Relaxed structures from a DFT study of these cases:
- solid Ga2(C10H22N2O2)(iPr)4 (C10H22N2O2 has SMILES CC(C)(C)N([O-])CCN([O-])C(C)(C)C); molecular crystal, 4 formula units per primitive cell
- gaseous Ga2(C10H22N2O2)(iPr)4 (C10H22N2O2 has SMILES CC(C)(C)N([O-])CCN([O-])C(C)(C)C); 4 formula units per primitive cell

They can include metastable forms, forms that only their symmetry keeps from distorting, and reference structures, such as a clean host or a free molecule. Many lattices were held, and may come from another functional.

The crystal (GaC11H25NO), relaxed in rev-vdW-DF2 with the lattice free:
{"group": "P2_1/c", "cell": {"a": 20.285, "b": 9.391, "c": 14.283, "beta": 106.62}, "sites": [["C", "4e", 0.021, 0.6057, 0.3833], ["C", "4e", 0.0606, 0.5445, 0.1356], ["C", "4e", 0.0771, 0.1358, 0.8982], ["C", "4e", 0.0897, 0.5257, 0.4115], ["C", "4e", 0.1174, 0.5798, 0.8558], ["C", "4e", 0.1359, 0.518, 0.1925], ["C", "4e", 0.1552, 0.1372, 0.6793], ["C", "4e", 0.1631, 0.6074, 0.7127], ["C", "4e", 0.1827, 0.5998, 0.8243], ["C", "4e", 0.2324, 0.0246, 0.36], ["C", "4e", 0.2499, 0.7303, 0.9726], ["C", "4e", 0.2661, 0.6272, 0.5251], ["C", "4e", 0.2832, 0.1638, 0.0953], ["C", "4e", 0.3226, 0.5495, 0.1758], ["C", "4e", 0.3318, 0.0997, 0.0421], ["C", "4e", 0.3531, 0.0238, 0.7743], ["C", "4e", 0.3545, 0.2135, 0.9811], ["C", "4e", 0.3961, 0.0383, 0.1152], ["C", "4e", 0.4259, 0.0765, 0.782], ["C", "4e", 0.4339, 0.7263, 0.443], ["C", "4e", 0.4374, 0.681, 0.0322], ["C", "4e", 0.4469, 0.6815, 0.8612], ["Ga", "4e", 0.1577, 0.5671, 0.3349], ["Ga", "4e", 0.3484, 0.6112, 0.3809], ["H", "4e", 0.0032, 0.106, 0.1965], ["H", "4e", 0.0162, 0.0549, 0.0834], ["H", "4e", 0.0259, 0.0251, 0.6619], ["H", "4e", 0.0264, 0.7174, 0.408], ["H", "4e", 0.0438, 0.6552, 0.1408], ["H", "4e", 0.0451, 0.1754, 0.9438], ["H", "4e", 0.0494, 0.1618, 0.8215], ["H", "4e", 0.0515, 0.5204, 0.0569], ["H", "4e", 0.0791, 0.6626, 0.8241], ["H", "4e", 0.0946, 0.024, 0.3287], ["H", "4e", 0.1154, 0.5458, 0.4899], ["H", "4e", 0.1231, 0.2119, 0.7071], ["H", "4e", 0.1255, 0.1973, 0.9178], ["H", "4e", 0.1255, 0.6927, 0.684], ["H", "4e", 0.1266, 0.5796, 0.9357], ["H", "4e", 0.1394, 0.5056, 0.6824], ["H", "4e", 0.1466, 0.1629, 0.6009], ["H", "4e", 0.1691, 0.588, 0.1632], ["H", "4e", 0.2089, 0.6266, 0.6883], ["H", "4e", 0.2094, 0.16, 0.7179], ["H", "4e", 0.2105, 0.1218, 0.32], ["H", "4e", 0.2154, 0.6725, 0.0064], ["H", "4e", 0.2196, 0.5804, 0.5377], ["H", "4e", 0.2353, 0.2008, 0.0427], ["H", "4e", 0.2412, 0.0467, 0.4383], ["H", "4e", 0.2693, 0.5845, 0.1667], ["H", "4e", 0.2702, 0.0877, 0.146], ["H", "4e", 0.2823, 0.003, 0.3463], ["H", "4e", 0.297, 0.6666, 0.9829], ["H", "4e", 0.303, 0.6489, 0.5967], ["H", "4e", 0.3084, 0.2448, 0.6392], ["H", "4e", 0.311, 0.2499, 0.4211], ["H", "4e", 0.3203, 0.1152, 0.7801], ["H", "4e", 0.3229, 0.021, 0.6137], ["H", "4e", 0.3529, 0.6445, 0.169], ["H", "4e", 0.3765, 0.1955, 0.5284], ["H", "4e", 0.3846, 0.5371, 0.6674], ["H", "4e", 0.3948, 0.1723, 0.9505], ["H", "4e", 0.3997, 0.5931, 0.0136], ["H", "4e", 0.4058, 0.601, 0.8364], ["H", "4e", 0.4252, 0.1269, 0.1584], ["H", "4e", 0.4258, 0.1533, 0.7231], ["H", "4e", 0.4278, 0.7407, 0.0934], ["H", "4e", 0.43, 0.5142, 0.5778], ["H", "4e", 0.4488, 0.7442, 0.7967], ["H", "4e", 0.4509, 0.1301, 0.8518], ["H", "4e", 0.4597, 0.5121, 0.2741], ["H", "4e", 0.4753, 0.6452, 0.4638], ["H", "4e", 0.4887, 0.6303, 0.0601], ["H", "4e", 0.4961, 0.6227, 0.8866], ["N", "4e", 0.2169, 0.7413, 0.8656], ["N", "4e", 0.2953, 0.5188, 0.4725], ["O", "4e", 0.2387, 0.0458, 0.8997], ["O", "4e", 0.2707, 0.7335, 0.3202]]}

A free molecule (22 C, 2 Ga, 50 H, 2 N and 2 O atoms), relaxed in rev-vdW-DF2:
78
pbc="F F F"
H -2.317 1.348 2.227
H -1.825 2.264 3.685
H -1.231 0.606 3.436
H -1.445 3.347 0.814
H 0.213 3.966 1.091
H -1.016 4.14 2.356
H 1.263 1.312 3.51
H 0.52 2.834 4.045
H 1.719 2.861 2.745
H 2.289 -0.773 -4.411
H 0.99 0.308 -3.858
H 2.672 0.557 -3.307
H 3.74 -1.108 -1.677
H 3.359 -2.447 -2.775
H 2.78 -2.504 -1.091
H -0.254 -1.824 -3.239
H 0.445 -2.955 -2.048
H 1.146 -2.824 -3.69
H 2.929 -1.291 4.655
H 1.454 -2.232 4.357
H 1.347 -0.48 4.584
H 3.921 -2.405 2.624
H 3.209 -2.182 1.006
H 2.419 -3.244 2.183
H -2.465 -2.693 3.757
H -1.373 -1.375 4.238
H -0.72 -2.986 3.881
H -2.44 -3.637 1.408
H -0.682 -3.893 1.458
H -1.392 -2.925 0.148
H -2.192 3.78 -3.321
H -2.132 3.357 -1.595
H -2.991 2.302 -2.736
H 0.318 3.884 -3.591
H 1.37 2.618 -2.926
H 0.427 3.674 -1.842
H -3.64 -1.538 -3.554
H -2.025 -1.053 -4.113
H -3.237 0.181 -3.723
H -3.988 0.54 -1.24
H -3.25 -0.444 0.04
H -4.359 -1.194 -1.141
H 2.013 1.999 0.949
H 0.874 2.409 -0.359
H 2.514 1.05 -1.342
H 2.625 -0.078 0.035
H 2.725 -0.183 2.435
H -2.111 -1.178 1.798
H -0.834 1.721 -3.863
H -1.977 -1.759 -1.671
O 0.625 -1.411 -0.257
O -1.051 1.007 0.229
C -1.491 1.544 2.923
C -0.651 3.472 1.562
C 0.882 2.283 3.165
C 1.913 -0.203 -3.548
C 2.964 -1.841 -1.946
C 0.682 -2.263 -2.865
C 1.956 -1.278 4.128
C 2.967 -2.293 2.073
C -1.472 -2.243 3.566
C -1.464 -3.149 1.222
C -2.097 2.934 -2.614
C 0.397 3.118 -2.796
C -2.833 -0.796 -3.407
C -3.55 -0.449 -1.017
C 1.244 1.592 0.276
C 1.93 0.52 -0.575
C -0.282 2.119 2.182
C 1.657 -1.18 -2.396
C 2.15 -1.113 2.614
C -1.314 -1.887 2.084
C -0.79 2.157 -2.845
C -2.37 -0.765 -1.946
N 0.097 1.111 1.089
N 0.994 -0.426 -1.235
Ga 0.394 -0.951 1.618
Ga -0.877 0.535 -1.634
